Relaxed structures from a DFT study of the gas-phase silylation SiCl4 + Si2H6 → SiH3SiCl3 + SiH3Cl

They can include metastable forms and fragments. Learned potentials proposed many of the starting structures.

A free molecule (3 Cl, 3 H and 2 Si atoms, singlet), relaxed in ωB97X-D3(BJ):
8
pbc="F F F"
Si -1.057 0.646 0.172
H -1.911 0.482 -1.031
H -0.712 2.075 0.37
H -1.747 0.11 1.372
Si 0.9 -0.549 -0.146
Cl 0.498 -2.529 -0.421
Cl 1.901 0.132 -1.786
Cl 2.128 -0.367 1.471
